Relaxed structures from a DFT study of antisite disorder in Mo3Si (Pm-3n); long-range order parameter 0.89, where 1 is ordered and 0 random

They can include metastable forms, forms that only their symmetry keeps from distorting, and reference structures, such as a clean host or a free molecule. Many lattices were held, and may come from another functional. Learned potentials proposed many of the starting structures, and made any amorphous part.

A periodic cell (144 Mo and 48 Si atoms), relaxed in PBEsol with the lattice free:
192
Lattice="-0.0022 -9.7108 -9.7368 0.0045 -9.7031 9.7291 -14.5782 0.0018 -0.0051" pbc="T T T"
Si -9.721 -9.706 -9.729
Si -7.286 -12.129 -7.306
Mo -13.366 -9.718 -7.312
Mo -10.94 -9.708 -7.307
Mo -8.507 -9.705 -7.305
Mo -6.076 -9.706 -7.303
Mo -3.645 -9.701 -7.303
Mo -1.212 -9.71 -7.308
Si -12.161 -7.294 -7.313
Si -2.423 -7.258 -7.279
Mo -9.724 -12.124 -6.088
Mo -4.851 -12.126 -6.086
Mo -0.009 -12.13 -6.084
Mo -9.724 -7.286 -6.093
Mo -4.855 -7.259 -6.115
Mo -0.008 -7.296 -6.109
Si -4.846 -14.557 -4.876
Si -0.006 -14.559 -4.865
Si -9.72 -14.545 -4.871
Mo -12.153 -13.343 -4.875
Mo -7.294 -13.342 -4.895
Mo -2.421 -13.342 -4.874
Mo -12.16 -10.921 -4.875
Mo -7.285 -10.916 -4.89
Mo -2.429 -10.899 -4.885
Si -9.723 -9.711 -4.884
Si -4.85 -9.68 -4.885
Si -0.016 -9.702 -4.872
Mo -12.153 -8.504 -4.885
Mo -7.297 -8.498 -4.873
Mo -2.427 -8.431 -4.897
Mo -12.159 -6.091 -4.885
Mo -7.293 -6.073 -4.87
Si -9.739 -4.865 -4.882
Si -0.022 -4.9 -4.857
Si -2.468 -6.047 -4.644
Mo -14.575 -12.131 -3.664
Mo -9.729 -12.128 -3.664
Mo -4.856 -12.134 -3.67
Mo -9.733 -7.289 -3.668
Mo -4.847 -7.259 -3.675
Mo -0.017 -7.284 -3.654
Mo -6.08 -14.552 -2.467
Mo -3.623 -14.551 -2.471
Si -7.296 -12.124 -2.456
Mo -13.356 -9.7 -2.451
Mo -10.937 -9.703 -2.456
Mo -8.513 -9.706 -2.46
Mo -6.085 -9.702 -2.467
Mo -3.655 -9.701 -2.486
Mo -1.207 -9.697 -2.456
Si -7.283 -7.282 -2.458
Si -12.14 -16.985 -2.44
Si -7.286 -16.983 -2.442
Mo -13.364 -14.561 -2.442
Mo -10.937 -14.555 -2.446
Mo -1.215 -14.556 -2.434
Mo -8.503 -14.546 -2.441
Si -12.159 -12.131 -2.447
Si -2.414 -12.106 -2.443
Si -12.159 -7.281 -2.442
Si -2.445 -7.317 -2.371
Mo -13.355 -4.864 -2.434
Mo -10.931 -4.86 -2.438
Mo -8.526 -4.878 -2.449
Mo -6.078 -4.876 -2.441
Mo -3.661 -4.862 -2.427
Mo -1.194 -4.883 -2.419
Si -2.396 -2.471 -2.447
Si -12.165 -2.428 -2.442
Mo -4.849 -12.091 -1.265
Mo -14.569 -16.99 -1.231
Mo -9.726 -16.985 -1.227
Mo -4.844 -17.005 -1.235
Mo -14.573 -12.118 -1.222
Mo -9.733 -12.121 -1.229
Mo -9.725 -7.287 -1.225
Mo -4.866 -7.288 -1.22
Mo -0.006 -7.296 -1.222
Mo -14.567 -2.439 -1.213
Mo -9.757 -2.428 -1.207
Mo -4.825 -2.434 -1.201
Mo -7.282 -8.497 -0.054
Mo -12.151 -18.206 -0.006
Mo -7.277 -18.202 -0.02
Mo -2.425 -18.202 -0.004
Mo -12.148 -15.778 -0.009
Mo -7.319 -15.78 -0.02
Mo -2.392 -15.779 -0.012
Si -9.726 -14.559 -0.019
Si -14.574 -14.54 -0.003
Mo -4.85 -14.546 -0.012
Mo -12.159 -13.351 -0.034
Mo -7.307 -13.332 -0.013
Mo -2.395 -13.323 -0.025
Mo -12.158 -10.902 -0.029
Mo -7.269 -10.911 -0.023
Mo -2.443 -10.837 -0.023
Si -9.716 -9.705 -0.027
Si -4.826 -9.692 -0.027
Si -0.013 -9.715 0
Mo -12.162 -8.486 -0.012
Mo -12.153 -6.061 -0.003
Mo -2.418 -6.108 -0.001
Mo -7.3 -6.049 -0.05
Si -4.841 -4.875 -0.001
Si -0.008 -4.867 0.004
Si -9.729 -4.843 -0.008
Mo -2.418 -3.655 0.015
Mo -12.17 -3.642 -0.002
Mo -7.28 -3.648 0.027
Mo -12.16 -1.212 -0.001
Mo -7.284 -1.205 0.028
Mo -2.423 -1.218 -0.004
Si -4.848 -0.006 -0.003
Si -0.003 -0.02 -0.006
Si -2.347 -8.482 0.188
Mo -14.572 -17.008 1.187
Mo -9.72 -16.998 1.205
Mo -4.855 -17.01 1.198
Mo -9.713 -12.13 1.191
Mo -4.846 -12.094 1.196
Mo -9.744 -7.263 1.193
Mo -4.816 -7.299 1.21
Mo -0.01 -7.268 1.221
Mo -9.723 -2.418 1.207
Mo -4.845 -2.426 1.212
Mo -0.01 -2.438 1.225
Mo -0.037 -12.1 1.264
Si -7.287 -16.986 2.42
Mo -13.35 -14.602 2.409
Mo -10.918 -14.588 2.412
Mo -8.509 -14.557 2.409
Mo -6.09 -14.563 2.437
Mo -3.651 -14.554 2.437
Mo -1.205 -14.555 2.41
Si -7.282 -12.131 2.405
Si -2.428 -12.119 2.407
Mo -13.343 -9.654 2.428
Mo -10.906 -9.662 2.417
Mo -8.517 -9.726 2.411
Mo -6.077 -9.721 2.412
Mo -1.189 -9.673 2.438
Si -12.161 -7.261 2.429
Mo -7.284 -7.273 2.415
Mo -3.646 -4.862 2.433
Mo -1.208 -4.859 2.436
Mo -13.362 -4.843 2.435
Mo -10.931 -4.846 2.429
Mo -8.518 -4.822 2.428
Mo -6.06 -4.829 2.437
Si -12.149 -2.426 2.429
Si -2.432 -2.429 2.434
Mo -12.168 -12.119 2.456
Mo -3.651 -9.709 2.457
Si -2.417 -7.283 2.477
Mo -4.872 -12.151 3.634
Si -14.494 -12.252 3.651
Mo -9.694 -12.139 3.657
Mo -14.567 -7.27 3.66
Mo -9.739 -7.264 3.655
Mo -4.82 -7.278 3.665
Si -4.826 -14.544 4.848
Mo -7.302 -13.36 4.831
Mo -2.343 -13.358 4.826
Mo -7.278 -10.905 4.824
Mo -12.202 -13.369 4.872
Si -2.647 -10.963 4.884
Mo -12.155 -10.894 4.881
Si -9.727 -9.695 4.861
Si -4.867 -9.688 4.852
Si -0.006 -9.722 4.88
Mo -2.381 -8.578 4.88
Mo -12.157 -8.482 4.864
Mo -7.285 -8.5 4.891
Mo -12.149 -6.05 4.864
Mo -7.286 -6.051 4.888
Mo -2.405 -6.083 4.87
Mo -14.567 -12.133 6.061
Mo -9.757 -12.132 6.06
Mo -4.798 -12.14 6.078
Mo -14.567 -7.279 6.099
Mo -9.718 -7.262 6.071
Mo -4.842 -7.272 6.082
Mo -7.292 -12.133 7.28
Mo -13.342 -9.705 7.305
Mo -10.915 -9.699 7.304
Mo -8.511 -9.684 7.301
Mo -6.06 -9.695 7.301
Mo -3.629 -9.741 7.274
Mo -1.188 -9.72 7.297
Si -2.419 -7.301 7.283

A periodic cell (144 Mo and 48 Si atoms), relaxed in PBEsol with the lattice free:
192
Lattice="4.8678 -9.7048 4.8592 14.6127 4.8505 -0.013 -0.0106 4.8436 14.5708" pbc="T T T"
Mo 9.738 2.429 1.217
Mo 14.623 2.446 1.196
Si 2.436 -2.424 2.433
Si 7.302 -2.426 2.427
Mo 1.217 0.011 2.447
Mo 3.647 0.001 2.43
Mo 6.076 0.006 2.427
Mo 8.504 -0.003 2.415
Mo 10.945 -0.033 2.4
Mo 13.396 -0.036 2.434
Mo 15.839 -0.015 2.436
Si 7.293 2.434 2.411
Si 12.178 2.404 2.408
Mo 13.397 4.849 2.431
Mo 4.86 -2.423 3.639
Mo 14.634 -2.432 3.645
Mo 4.854 2.419 3.642
Mo 9.743 2.383 3.625
Mo 14.614 2.408 3.614
Mo 9.72 -2.442 3.652
Si 14.595 -4.852 4.834
Mo 17.067 -3.642 4.84
Mo 12.174 -1.263 4.801
Mo 7.281 -1.209 4.848
Mo 17.073 -1.222 4.849
Si 9.742 -0.025 4.84
Si 14.603 -0.015 4.842
Mo 7.295 1.21 4.847
Mo 12.159 1.197 4.846
Mo 7.266 3.627 4.849
Mo 12.198 3.628 4.835
Si 4.868 -9.699 4.863
Mo 7.295 -8.494 4.856
Mo 7.29 -6.067 4.861
Mo 12.166 -6.025 4.86
Si 9.706 -4.869 4.867
Si 4.867 -4.849 4.859
Mo 2.443 -3.646 4.862
Mo 7.283 -3.637 4.856
Mo 2.428 -1.222 4.855
Si 4.858 -0.003 4.855
Mo 2.424 1.206 4.866
Si 14.617 4.859 4.859
Si 12.025 -3.632 4.958
Mo 14.626 2.408 6.035
Mo 4.872 -7.28 6.08
Mo 9.723 -7.283 6.076
Mo 4.863 -2.431 6.073
Mo 9.682 -2.424 6.077
Mo 14.659 -2.423 6.06
Mo 4.864 2.419 6.069
Mo 9.714 2.394 6.053
Mo 13.394 -4.86 7.235
Mo 15.846 -4.839 7.243
Mo 13.412 0.036 7.245
Si 7.293 -7.275 7.292
Mo 3.658 -4.855 7.302
Mo 10.926 -4.873 7.278
Mo 6.07 -4.849 7.289
Mo 8.498 -4.844 7.298
Si 2.426 -2.426 7.287
Si 7.283 -2.428 7.287
Mo 12.176 -2.43 7.288
Si 17.067 -2.422 7.286
Mo 1.223 -0.002 7.286
Mo 3.667 -0.017 7.278
Mo 6.082 -0.005 7.282
Mo 8.499 -0.007 7.28
Mo 10.932 0.021 7.275
Mo 15.847 0.001 7.266
Si 2.453 2.423 7.259
Si 7.297 2.424 7.283
Si 12.167 2.437 7.254
Mo 10.932 4.836 7.305
Mo 13.38 4.822 7.272
Mo 8.497 4.855 7.314
Mo 4.87 -7.269 8.518
Mo 4.864 -2.434 8.502
Mo 9.695 -2.408 8.512
Mo 14.647 -2.374 8.493
Mo 4.865 2.431 8.502
Mo 9.729 2.423 8.48
Mo 14.606 2.413 8.465
Si 0.173 2.468 8.496
Si 12.171 1.197 9.544
Mo 7.298 -6.059 9.717
Si 4.869 -4.87 9.735
Si 9.727 -4.85 9.709
Mo 14.591 -4.848 9.681
Mo 7.292 -3.631 9.722
Mo 17.078 -3.644 9.719
Mo 2.447 -1.228 9.708
Mo 7.296 -1.205 9.72
Mo 12.179 -1.168 9.725
Mo 17.052 -1.212 9.729
Si 4.87 -0.004 9.709
Si 9.752 0.013 9.722
Si 14.599 0.014 9.719
Mo 2.451 1.193 9.664
Mo 7.302 1.217 9.713
Mo 17.045 1.209 9.703
Mo 12.163 3.549 9.712
Mo 7.286 3.644 9.712
Mo 2.437 3.65 9.676
Si 9.736 4.833 9.717
Si 14.576 4.839 9.667
Mo 12.15 6.026 9.697
Mo 12.137 -3.626 9.755
Mo 14.572 7.24 10.842
Mo 4.868 -2.431 10.925
Mo 9.734 -2.409 10.938
Mo 14.608 -2.403 10.937
Mo 4.898 2.422 10.92
Mo 9.717 2.421 10.921
Mo 14.607 2.407 10.903
Mo 4.867 -7.282 10.998
Mo 8.534 -4.836 12.139
Mo 10.953 -4.847 12.14
Si 7.302 -2.425 12.149
Mo 3.652 -0.038 12.144
Mo 6.073 0.005 12.146
Mo 8.498 0.007 12.148
Mo 10.923 0.013 12.142
Mo 15.844 -0.015 12.139
Mo 18.266 -0.014 12.142
Mo 2.394 2.416 12.112
Si 7.311 2.432 12.147
Si 12.152 2.393 12.11
Si 17.044 2.392 12.127
Mo 10.927 4.822 12.14
Mo 13.376 4.814 12.092
Mo 15.827 4.795 12.077
Mo 3.656 4.88 12.141
Mo 6.072 4.855 12.144
Mo 8.498 4.855 12.139
Si 12.161 7.243 12.11
Mo 6.094 -4.857 12.154
Si 17.078 -2.453 12.162
Si 12.171 -2.385 12.157
Mo 13.398 0.004 12.163
Mo 14.612 2.364 13.343
Mo 14.565 7.291 13.316
Mo 4.879 -2.441 13.351
Mo 9.737 -2.407 13.36
Mo 14.6 -2.442 13.359
Mo 4.895 2.434 13.361
Mo 9.714 2.409 13.353
Mo 9.726 7.275 13.353
Si 12.342 1.198 14.526
Mo 17.072 3.627 14.545
Mo 14.57 4.82 14.544
Si 4.856 -4.867 14.571
Si 9.74 -4.835 14.568
Mo 7.308 -3.63 14.577
Mo 12.163 -3.626 14.579
Mo 7.307 -1.209 14.574
Mo 12.156 -1.165 14.586
Mo 17.039 -1.234 14.557
Si 4.875 -0.004 14.572
Si 9.775 0.018 14.584
Si 14.625 -0.049 14.576
Mo 2.454 1.207 14.585
Mo 7.302 1.212 14.578
Mo 17.041 1.207 14.557
Mo 2.422 3.635 14.588
Mo 7.288 3.644 14.573
Mo 12.13 3.56 14.557
Si 9.716 4.829 14.56
Si 4.862 4.853 14.571
Mo 12.127 6.043 14.555
Mo 7.29 6.077 14.568
Mo 12.173 8.467 14.557
Mo 4.866 -2.431 15.785
Mo 9.741 -2.405 15.787
Mo 14.592 -2.445 15.794
Mo 4.861 2.423 15.781
Mo 9.719 2.403 15.788
Mo 14.619 2.364 15.781
Mo 6.079 -4.824 16.982
Si 7.301 -2.419 17.003
Si 12.16 -2.408 17.001
Mo 3.631 -0.011 16.997
Mo 6.065 -0.004 16.998
Mo 8.492 -0.002 17.008
Mo 10.928 0.004 17.034
Mo 13.398 -0.009 17.002
Mo 15.843 -0.02 17.001
Mo 18.258 -0.024 16.971
Si 12.161 2.373 16.986
Si 17.042 2.406 16.984
Mo 4.863 -2.424 18.213
Mo 9.726 -2.421 18.221

A periodic cell (144 Mo and 48 Si atoms), relaxed in PBEsol with the lattice free:
192
Lattice="-0.0022 -9.7176 -9.7137 0.0049 -9.7278 9.7239 -14.5746 -4.8594 -0.0029" pbc="T T T"
Si -0.004 -9.716 -9.706
Mo -9.753 -12.158 -8.545
Mo -4.841 -12.13 -8.491
Si -8.499 -14.474 -7.429
Mo -13.352 -14.562 -7.29
Mo -10.883 -14.567 -7.285
Mo -7.313 -12.161 -7.281
Si -12.137 -12.143 -7.308
Si -2.419 -12.15 -7.263
Mo -6.076 -9.69 -7.295
Mo -3.636 -9.719 -7.282
Mo -1.205 -9.719 -7.284
Mo -14.565 -16.988 -6.07
Mo -14.549 -12.162 -6.08
Mo -9.737 -12.175 -6.064
Mo -4.833 -12.165 -6.027
Si -12.127 -13.361 -4.979
Mo -12.138 -18.205 -4.857
Mo -12.132 -15.733 -4.856
Si -14.541 -14.572 -4.851
Si -9.717 -14.583 -4.852
Mo -12.164 -10.979 -4.861
Si -14.571 -9.74 -4.86
Si -9.732 -9.748 -4.866
Si -4.842 -9.71 -4.866
Mo -7.283 -8.508 -4.877
Mo -2.417 -8.499 -4.862
Mo -2.426 -6.067 -4.875
Si -14.568 -19.419 -4.847
Mo -7.302 -15.801 -4.823
Si -4.862 -14.588 -4.814
Mo -7.267 -13.361 -4.811
Mo -2.422 -13.369 -4.82
Mo -7.271 -10.914 -4.85
Mo -2.409 -10.925 -4.843
Mo -9.735 -7.287 -3.662
Mo -4.846 -7.259 -3.664
Mo -14.572 -16.996 -3.631
Mo -9.721 -17.013 -3.618
Mo -4.851 -17.03 -3.615
Mo -14.566 -12.159 -3.637
Mo -9.727 -12.165 -3.624
Mo -4.816 -12.152 -3.576
Si -12.147 -12.166 -2.466
Mo -6.069 -9.665 -2.451
Si -7.293 -7.275 -2.453
Mo -6.076 -4.862 -2.482
Mo -3.633 -4.85 -2.467
Mo -13.361 -19.424 -2.419
Mo -10.936 -19.434 -2.422
Mo -8.512 -19.441 -2.429
Si -12.156 -16.989 -2.434
Si -7.277 -17.032 -2.399
Si -2.437 -17.012 -2.389
Mo -6.08 -14.657 -2.387
Mo -13.374 -14.581 -2.416
Mo -10.924 -14.579 -2.426
Mo -8.51 -14.619 -2.392
Mo -3.633 -14.595 -2.383
Mo -1.2 -14.584 -2.408
Mo -7.27 -12.143 -2.38
Si -2.446 -12.141 -2.401
Mo -13.37 -9.726 -2.436
Mo -10.923 -9.732 -2.439
Mo -8.515 -9.683 -2.432
Mo -3.641 -9.709 -2.435
Mo -1.216 -9.715 -2.419
Si -12.149 -7.304 -2.441
Si -2.422 -7.291 -2.436
Mo -1.218 -4.862 -2.426
Mo -14.564 -21.872 -1.216
Mo -9.738 -17.022 -1.201
Si -4.937 -12.35 -1.198
Mo -14.561 -12.158 -1.202
Mo -9.752 -12.157 -1.173
Mo -0.012 -12.155 -1.195
Mo -14.562 -7.285 -1.221
Mo -9.73 -7.291 -1.236
Mo -4.866 -7.293 -1.232
Mo -4.852 -17.042 -1.14
Mo -7.323 -3.638 -0.053
Mo -12.155 -23.094 -0.011
Mo -7.293 -20.662 -0.021
Mo -12.163 -20.646 -0.011
Si -9.723 -19.455 0
Si -4.855 -19.446 0.009
Mo -12.155 -18.225 0.009
Mo -7.286 -18.244 0.006
Mo -2.42 -18.247 0.025
Mo -12.153 -15.798 0.019
Mo -7.307 -15.81 0.015
Mo -2.416 -15.808 0.028
Si -9.713 -14.587 0.011
Si -0.014 -14.584 0.01
Mo -12.153 -13.388 -0.02
Mo -7.26 -13.384 0.033
Mo -2.452 -13.364 0.003
Mo -12.147 -10.921 -0.026
Mo -7.262 -10.907 0.025
Mo -2.449 -10.924 0.003
Si -14.569 -9.715 -0.002
Si -9.704 -9.703 0.003
Si -4.857 -9.74 -0.006
Si -0.024 -9.728 0.003
Mo -12.142 -8.509 0.01
Mo -7.283 -8.496 -0.007
Mo -2.447 -8.489 -0.005
Mo -12.143 -6.082 -0.006
Mo -7.336 -6.074 -0.01
Mo -2.409 -6.078 0.003
Si -9.754 -4.853 -0.031
Mo -4.873 -4.854 0.036
Mo -2.401 -3.641 -0.002
Mo -2.416 -1.232 0.005
Si -4.861 -14.654 0.054
Mo -14.57 -21.877 1.203
Si -4.7 -17.069 1.228
Mo -9.718 -17.025 1.212
Mo -0.01 -12.164 1.223
Mo -9.678 -12.144 1.217
Mo -4.86 -12.139 1.189
Mo -14.563 -7.277 1.211
Mo -9.703 -7.262 1.206
Mo -4.869 -7.319 1.22
Mo -0.028 -7.295 1.218
Mo -13.364 -19.457 2.433
Mo -10.928 -19.456 2.432
Mo -8.521 -19.422 2.422
Si -12.149 -17.031 2.442
Si -7.25 -17.007 2.415
Mo -13.379 -14.615 2.434
Mo -10.93 -14.612 2.435
Mo -8.525 -14.581 2.432
Mo -6.076 -14.585 2.438
Mo -3.628 -14.586 2.426
Mo -1.201 -14.588 2.429
Si -7.262 -12.154 2.424
Si -2.439 -12.155 2.419
Mo -12.139 -12.144 2.425
Mo -13.365 -9.677 2.432
Mo -10.919 -9.678 2.436
Mo -8.512 -9.708 2.438
Mo -6.07 -9.712 2.445
Mo -3.639 -9.723 2.438
Mo -1.214 -9.719 2.437
Si -12.127 -7.252 2.444
Si -2.444 -7.289 2.448
Mo -1.209 -4.862 2.44
Si -2.399 -17.021 2.453
Si -7.304 -7.275 2.451
Mo -6.116 -4.906 2.475
Mo -3.64 -4.859 2.487
Mo -9.709 -17.029 3.65
Mo -4.848 -17.003 3.596
Mo -4.856 -12.151 3.641
Mo -0.011 -12.168 3.657
Mo -9.68 -12.144 3.661
Mo -9.702 -7.262 3.651
Mo -4.862 -7.287 3.669
Mo -0.024 -7.286 3.661
Mo -7.288 -15.795 4.838
Si -4.849 -14.583 4.835
Mo -12.144 -18.247 4.852
Mo -12.146 -15.806 4.854
Si -9.715 -14.587 4.859
Mo -12.147 -13.375 4.881
Mo -7.285 -13.369 4.853
Mo -2.419 -13.359 4.854
Mo -12.142 -10.918 4.885
Mo -7.275 -10.934 4.856
Mo -2.43 -10.938 4.858
Si -9.711 -9.705 4.865
Si -4.854 -9.729 4.867
Si -0.003 -9.731 4.868
Mo -7.279 -8.515 4.877
Mo -2.433 -8.508 4.881
Mo -2.424 -6.081 4.894
Mo -14.568 -17.027 6.073
Mo -9.725 -12.154 6.059
Mo -4.849 -12.165 6.079
Mo -14.568 -12.15 6.071
Mo -13.362 -14.593 7.289
Mo -10.936 -14.591 7.284
Mo -8.5 -14.584 7.274
Si -12.148 -12.151 7.285
Si -7.289 -12.152 7.267
Si -2.417 -12.153 7.289
Mo -6.076 -9.724 7.286
Mo -3.625 -9.728 7.297
Mo -1.204 -9.73 7.295
Mo -9.729 -12.144 8.48
Mo -4.853 -12.133 8.497
